Relaxed structures from a DFT study of CH2CCCH adsorbed on Rh(211)

They can include metastable forms and reference structures, such as a clean host or a free molecule. Learned potentials proposed many of the starting structures, and made any amorphous part.

A slab (C4H3Rh72), relaxed in rev-vdW-DF2 with the first 36 atoms held:
79
Lattice="10.4379 0 0 -2.0876 10.227 0 0 0 25" pbc="T T F"
Rh 9.394 0.852 6
Rh 7.307 2.557 6
Rh 5.219 4.261 6
Rh 3.131 5.966 6
Rh 1.044 7.67 6
Rh -1.044 9.375 6
Rh 3.479 0 6.778
Rh 1.392 1.704 6.778
Rh -0.696 3.409 6.778
Rh 7.654 5.114 6.778
Rh 5.567 6.818 6.778
Rh 3.479 8.523 6.778
Rh 5.915 0.852 7.556
Rh 3.827 2.557 7.556
Rh 1.74 4.261 7.556
Rh -0.348 5.966 7.556
Rh 8.002 7.67 7.556
Rh 5.915 9.375 7.556
Rh 0 0 8.334
Rh 8.35 1.704 8.334
Rh 6.263 3.409 8.334
Rh 4.175 5.114 8.334
Rh 2.088 6.818 8.334
Rh 0 8.523 8.334
Rh 2.436 0.852 9.112
Rh 0.348 2.557 9.112
Rh 8.698 4.261 9.112
Rh 6.611 5.966 9.112
Rh 4.523 7.67 9.112
Rh 2.436 9.375 9.112
Rh 6.959 0 9.89
Rh 4.871 1.704 9.89
Rh 2.783 3.409 9.89
Rh 0.696 5.114 9.89
Rh -1.392 6.818 9.89
Rh 6.959 8.523 9.89
Rh -1.045 9.373 10.642
Rh 9.383 0.842 10.65
Rh 7.297 2.541 10.656
Rh 5.209 4.249 10.662
Rh 3.127 5.946 10.667
Rh 1.041 7.659 10.651
Rh 1.363 1.688 11.402
Rh 9.712 3.392 11.414
Rh 7.641 5.095 11.4
Rh 5.541 6.783 11.407
Rh 3.458 8.495 11.397
Rh 1.373 10.204 11.395
Rh 5.904 0.848 12.174
Rh 3.81 2.547 12.172
Rh 1.744 4.259 12.178
Rh -0.355 5.947 12.178
Rh 8.017 7.674 12.159
Rh 5.91 9.369 12.169
Rh 8.332 1.689 13.016
Rh 6.256 3.38 13.046
Rh 2.092 6.791 13.035
Rh 0.007 8.517 13.032
Rh -2.085 10.223 13.03
Rh 4.2 5.098 13.213
Rh 2.387 0.805 13.679
Rh 0.291 2.531 13.699
Rh 4.501 7.688 13.704
Rh 2.415 9.334 13.698
Rh 8.712 4.243 13.824
Rh 6.645 6.099 13.77
Rh 0.695 5.067 14.421
Rh -1.345 6.848 14.416
Rh 6.937 8.564 14.419
Rh 4.822 10.194 14.41
Rh 4.789 1.601 14.471
Rh 2.692 3.325 14.473
C 5.322 4.115 14.778
C 6.623 4.599 15.037
C 4.405 3.327 15.524
C 7.766 4.111 15.75
H 7.718 3.078 16.125
H 8.283 4.812 16.414
H 4.402 3.331 16.625

A slab (C4H3Rh72), relaxed in rev-vdW-DF2 with the first 36 atoms held:
79
Lattice="10.4379 0 0 -2.0876 10.227 0 0 0 25" pbc="T T F"
Rh 9.394 0.852 6
Rh 7.307 2.557 6
Rh 5.219 4.261 6
Rh 3.131 5.966 6
Rh 1.044 7.67 6
Rh -1.044 9.375 6
Rh 3.479 0 6.778
Rh 1.392 1.704 6.778
Rh -0.696 3.409 6.778
Rh 7.654 5.114 6.778
Rh 5.567 6.818 6.778
Rh 3.479 8.523 6.778
Rh 5.915 0.852 7.556
Rh 3.827 2.557 7.556
Rh 1.74 4.261 7.556
Rh -0.348 5.966 7.556
Rh 8.002 7.67 7.556
Rh 5.915 9.375 7.556
Rh 0 0 8.334
Rh 8.35 1.704 8.334
Rh 6.263 3.409 8.334
Rh 4.175 5.114 8.334
Rh 2.088 6.818 8.334
Rh 0 8.523 8.334
Rh 2.436 0.852 9.112
Rh 0.348 2.557 9.112
Rh 8.698 4.261 9.112
Rh 6.611 5.966 9.112
Rh 4.523 7.67 9.112
Rh 2.436 9.375 9.112
Rh 6.959 0 9.89
Rh 4.871 1.704 9.89
Rh 2.783 3.409 9.89
Rh 0.696 5.114 9.89
Rh -1.392 6.818 9.89
Rh 6.959 8.523 9.89
Rh 9.382 0.841 10.648
Rh 1.051 7.651 10.635
Rh -1.048 9.361 10.64
Rh 7.292 2.55 10.654
Rh 5.211 4.254 10.657
Rh 3.124 5.953 10.654
Rh 1.373 1.678 11.41
Rh 9.72 3.388 11.402
Rh 7.635 5.095 11.402
Rh 5.542 6.803 11.409
Rh 3.457 8.501 11.417
Rh 1.383 10.207 11.409
Rh 5.903 0.837 12.19
Rh 3.809 2.542 12.184
Rh 1.74 4.264 12.175
Rh -0.35 5.963 12.173
Rh 7.993 7.668 12.172
Rh 5.915 9.374 12.192
Rh 10.397 0.029 12.978
Rh 8.331 1.702 13.031
Rh 6.255 3.417 13.05
Rh 2.087 6.81 13.024
Rh -0.009 8.499 12.987
Rh 4.176 5.126 13.054
Rh 0.337 2.564 13.698
Rh 8.678 4.242 13.701
Rh 6.6 5.959 13.706
Rh 4.517 7.685 13.707
Rh 2.403 0.853 13.828
Rh 2.404 9.361 13.85
Rh 4.879 1.733 14.421
Rh 2.743 3.403 14.42
Rh 0.651 5.072 14.416
Rh 4.854 10.201 14.431
Rh 9.029 6.782 14.469
Rh 6.983 8.575 14.51
C -0.294 9.174 14.863
C 0.954 9.679 15.267
C -1.448 8.559 15.44
H 1.239 9.887 16.306
C 8.006 8.965 16.372
H 7.996 10.007 16.712
H 7.563 8.234 17.054

A slab (C4H3Rh72), relaxed in rev-vdW-DF2 with the first 36 atoms held:
79
Lattice="10.4379 0 0 -2.0876 10.227 0 0 0 25" pbc="T T F"
Rh 9.394 0.852 6
Rh 7.307 2.557 6
Rh 5.219 4.261 6
Rh 3.131 5.966 6
Rh 1.044 7.67 6
Rh -1.044 9.375 6
Rh 3.479 0 6.778
Rh 1.392 1.704 6.778
Rh -0.696 3.409 6.778
Rh 7.654 5.114 6.778
Rh 5.567 6.818 6.778
Rh 3.479 8.523 6.778
Rh 5.915 0.852 7.556
Rh 3.827 2.557 7.556
Rh 1.74 4.261 7.556
Rh -0.348 5.966 7.556
Rh 8.002 7.67 7.556
Rh 5.915 9.375 7.556
Rh 0 0 8.334
Rh 8.35 1.704 8.334
Rh 6.263 3.409 8.334
Rh 4.175 5.114 8.334
Rh 2.088 6.818 8.334
Rh 0 8.523 8.334
Rh 2.436 0.852 9.112
Rh 0.348 2.557 9.112
Rh 8.698 4.261 9.112
Rh 6.611 5.966 9.112
Rh 4.523 7.67 9.112
Rh 2.436 9.375 9.112
Rh 6.959 0 9.89
Rh 4.871 1.704 9.89
Rh 2.783 3.409 9.89
Rh 0.696 5.114 9.89
Rh -1.392 6.818 9.89
Rh 6.959 8.523 9.89
Rh 9.385 0.839 10.649
Rh -1.043 9.372 10.64
Rh 7.292 2.54 10.662
Rh 5.207 4.246 10.668
Rh 3.125 5.944 10.668
Rh 1.038 7.653 10.652
Rh 1.375 1.684 11.399
Rh 9.719 3.389 11.398
Rh 7.639 5.103 11.386
Rh 5.543 6.781 11.412
Rh 3.46 8.494 11.398
Rh 1.375 10.204 11.402
Rh 5.907 0.848 12.175
Rh 3.818 2.541 12.182
Rh 1.754 4.25 12.192
Rh -0.341 5.961 12.178
Rh 8.017 7.68 12.16
Rh 5.913 9.369 12.169
Rh 8.344 1.687 13.029
Rh 2.101 6.79 13.032
Rh 0.009 8.519 13.029
Rh -2.084 10.22 13.031
Rh 6.29 3.372 13.1
Rh 4.192 5.087 13.222
Rh 2.391 0.799 13.693
Rh 0.303 2.524 13.68
Rh 8.723 4.261 13.726
Rh 4.506 7.686 13.706
Rh 2.418 9.332 13.698
Rh 6.657 6.075 13.766
Rh 0.65 5.077 14.415
Rh -1.357 6.837 14.417
Rh 6.934 8.543 14.418
Rh 4.826 10.184 14.413
Rh 4.808 1.572 14.482
Rh 2.608 3.356 14.507
C 5.262 4.133 14.779
C 6.606 4.509 14.967
C 4.427 3.246 15.529
H 7.183 4.222 15.858
C 3.446 3.513 16.506
H 3.363 4.522 16.925
H 3.056 2.7 17.122

A slab (C4H3Rh72), relaxed in rev-vdW-DF2 with the first 36 atoms held:
79
Lattice="10.4379 0 0 -2.0876 10.227 0 0 0 25" pbc="T T F"
Rh 9.394 0.852 6
Rh 7.307 2.557 6
Rh 5.219 4.261 6
Rh 3.131 5.966 6
Rh 1.044 7.67 6
Rh -1.044 9.375 6
Rh 3.479 0 6.778
Rh 1.392 1.704 6.778
Rh -0.696 3.409 6.778
Rh 7.654 5.114 6.778
Rh 5.567 6.818 6.778
Rh 3.479 8.523 6.778
Rh 5.915 0.852 7.556
Rh 3.827 2.557 7.556
Rh 1.74 4.261 7.556
Rh -0.348 5.966 7.556
Rh 8.002 7.67 7.556
Rh 5.915 9.375 7.556
Rh 0 0 8.334
Rh 8.35 1.704 8.334
Rh 6.263 3.409 8.334
Rh 4.175 5.114 8.334
Rh 2.088 6.818 8.334
Rh 0 8.523 8.334
Rh 2.436 0.852 9.112
Rh 0.348 2.557 9.112
Rh 8.698 4.261 9.112
Rh 6.611 5.966 9.112
Rh 4.523 7.67 9.112
Rh 2.436 9.375 9.112
Rh 6.959 0 9.89
Rh 4.871 1.704 9.89
Rh 2.783 3.409 9.89
Rh 0.696 5.114 9.89
Rh -1.392 6.818 9.89
Rh 6.959 8.523 9.89
Rh 3.13 5.964 10.642
Rh 9.384 0.84 10.662
Rh 7.293 2.543 10.656
Rh 5.211 4.248 10.651
Rh 1.033 7.665 10.651
Rh -1.063 9.366 10.667
Rh 1.363 1.672 11.406
Rh 9.726 3.392 11.4
Rh 7.643 5.081 11.414
Rh 5.556 6.786 11.402
Rh 3.46 8.499 11.395
Rh 1.369 10.201 11.397
Rh 5.912 0.841 12.174
Rh 3.823 2.551 12.169
Rh 1.74 4.276 12.159
Rh -0.365 5.955 12.178
Rh 7.999 7.674 12.178
Rh 5.909 9.356 12.172
Rh 8.324 1.692 13.048
Rh 6.252 3.388 13.017
Rh 4.171 5.115 13.03
Rh 2.08 6.824 13.032
Rh -0.027 8.521 13.035
Rh 10.418 0.022 13.213
Rh 2.457 0.834 13.704
Rh 6.597 5.904 13.699
Rh 4.487 7.613 13.679
Rh 2.4 9.346 13.698
Rh 0.472 2.616 13.769
Rh 8.678 4.272 13.824
Rh 4.848 1.649 14.41
Rh 2.828 3.396 14.419
Rh 0.715 5.165 14.415
Rh 9.001 6.809 14.421
Rh 6.894 8.416 14.472
Rh 4.786 10.124 14.472
C 9.23 0.925 14.78
C 9.448 2.296 15.038
C 6.555 10.094 15.525
C 8.747 3.323 15.75
H 7.748 3.079 16.137
H 9.339 3.97 16.408
H 6.562 10.088 16.626

A slab (C4H3Rh72), relaxed in rev-vdW-DF2 with the first 36 atoms held:
79
Lattice="10.4379 0 0 -2.0876 10.227 0 0 0 25" pbc="T T F"
Rh 9.394 0.852 6
Rh 7.307 2.557 6
Rh 5.219 4.261 6
Rh 3.131 5.966 6
Rh 1.044 7.67 6
Rh -1.044 9.375 6
Rh 3.479 0 6.778
Rh 1.392 1.704 6.778
Rh -0.696 3.409 6.778
Rh 7.654 5.114 6.778
Rh 5.567 6.818 6.778
Rh 3.479 8.523 6.778
Rh 5.915 0.852 7.556
Rh 3.827 2.557 7.556
Rh 1.74 4.261 7.556
Rh -0.348 5.966 7.556
Rh 8.002 7.67 7.556
Rh 5.915 9.375 7.556
Rh 0 0 8.334
Rh 8.35 1.704 8.334
Rh 6.263 3.409 8.334
Rh 4.175 5.114 8.334
Rh 2.088 6.818 8.334
Rh 0 8.523 8.334
Rh 2.436 0.852 9.112
Rh 0.348 2.557 9.112
Rh 8.698 4.261 9.112
Rh 6.611 5.966 9.112
Rh 4.523 7.67 9.112
Rh 2.436 9.375 9.112
Rh 6.959 0 9.89
Rh 4.871 1.704 9.89
Rh 2.783 3.409 9.89
Rh 0.696 5.114 9.89
Rh -1.392 6.818 9.89
Rh 6.959 8.523 9.89
Rh 7.303 2.55 10.648
Rh 5.21 4.246 10.649
Rh 3.128 5.949 10.632
Rh 1.032 7.659 10.644
Rh 9.389 0.845 10.651
Rh -1.051 9.359 10.662
Rh 1.377 1.683 11.404
Rh 9.725 3.388 11.399
Rh 7.63 5.093 11.412
Rh 5.542 6.799 11.418
Rh 3.461 8.5 11.405
Rh 1.372 10.185 11.43
Rh 5.917 0.843 12.172
Rh 3.83 2.547 12.176
Rh 1.735 4.26 12.182
Rh -0.356 5.962 12.166
Rh 7.987 7.67 12.171
Rh 5.903 9.36 12.177
Rh 8.358 1.707 13.036
Rh 6.267 3.405 13.03
Rh 4.167 5.092 13.003
Rh 2.083 6.811 12.975
Rh 8.346 10.226 13.03
Rh -0.018 8.556 13.158
Rh 2.429 0.879 13.716
Rh 0.34 2.556 13.704
Rh 8.705 4.234 13.71
Rh 6.557 5.94 13.704
Rh 4.533 7.633 13.819
Rh 2.481 9.419 13.838
Rh 7.001 0.02 14.417
Rh 4.847 1.707 14.424
Rh 2.757 3.38 14.419
Rh 8.97 6.738 14.407
Rh 6.944 8.487 14.418
Rh 0.723 5.14 14.462
C 1.383 7.168 14.888
C 0.103 7.761 15.107
C 2.629 7.847 15.13
C 3.798 7.462 15.841
H -0.047 8.425 15.973
H 3.834 6.451 16.265
H 4.332 8.223 16.416
